Relaxed structures: ZrSe2 on phosphorene

In the stack, the two sheets are strained by up to about 3% to share a cell.

The stack (P40Se24Zr12), relaxed in r2SCAN+rVV10:
76
Lattice="11.3305 0 0 3.8541 13.2448 0 0 0 22.6424" pbc="T T F"
P 5.32 0.234 7
P 10.986 0.234 7.003
P 5.081 2.413 7.008
P 10.746 2.414 7.004
P 1.561 2.884 6.999
P 7.225 2.884 7.01
P 6.985 5.063 7.005
P 12.649 5.064 6.991
P 3.464 5.534 6.984
P 9.13 5.532 7.003
P 3.223 7.711 6.982
P 8.89 7.709 6.999
P 5.367 8.182 6.978
P 11.034 8.181 7.001
P 5.126 10.36 6.987
P 10.792 10.36 7.002
P 7.269 10.833 6.99
P 12.936 10.832 7.006
P 7.029 13.011 6.996
P 12.694 13.011 7.002
P 2.492 0.232 9.085
P 8.154 0.231 9.091
P 2.243 2.418 9.089
P 7.912 2.414 9.099
P 4.391 2.886 9.095
P 10.061 2.884 9.093
P 4.144 5.07 9.073
P 9.819 5.068 9.093
P 6.292 5.536 9.088
P 11.969 5.535 9.079
P 6.048 7.716 9.064
P 11.724 7.714 9.088
P 2.544 8.178 9.071
P 8.197 8.179 9.082
P 7.953 10.358 9.075
P 13.628 10.359 9.092
P 4.447 10.825 9.079
P 10.102 10.825 9.088
P 4.198 13.009 9.091
P 9.859 13.006 9.088
Se 2.199 1.281 12.517
Se 5.979 1.285 12.503
Se 9.754 1.28 12.505
Se 4.107 4.59 12.517
Se 7.887 4.59 12.502
Se 11.66 4.587 12.512
Se 6.015 7.904 12.516
Se 9.795 7.901 12.503
Se 13.567 7.9 12.518
Se 4.145 11.216 12.518
Se 7.924 11.22 12.51
Se 11.702 11.216 12.504
Zr 0.309 0.171 14.079
Zr 4.094 0.172 14.076
Zr 7.865 0.169 14.073
Zr 2.219 3.48 14.081
Zr 6.002 3.479 14.073
Zr 9.771 3.48 14.074
Zr 4.129 6.792 14.082
Zr 7.908 6.789 14.072
Zr 11.677 6.792 14.075
Zr 6.04 10.105 14.079
Zr 9.814 10.102 14.073
Zr 13.585 10.105 14.077
Se 4.104 2.37 15.64
Se 7.88 2.37 15.643
Se 11.654 2.371 15.643
Se 2.232 5.683 15.64
Se 6.013 5.681 15.639
Se 9.786 5.683 15.644
Se 4.14 8.996 15.638
Se 7.921 8.993 15.639
Se 11.693 8.996 15.644
Se 6.048 12.306 15.639
Se 9.828 12.304 15.641
Se 13.6 12.307 15.644
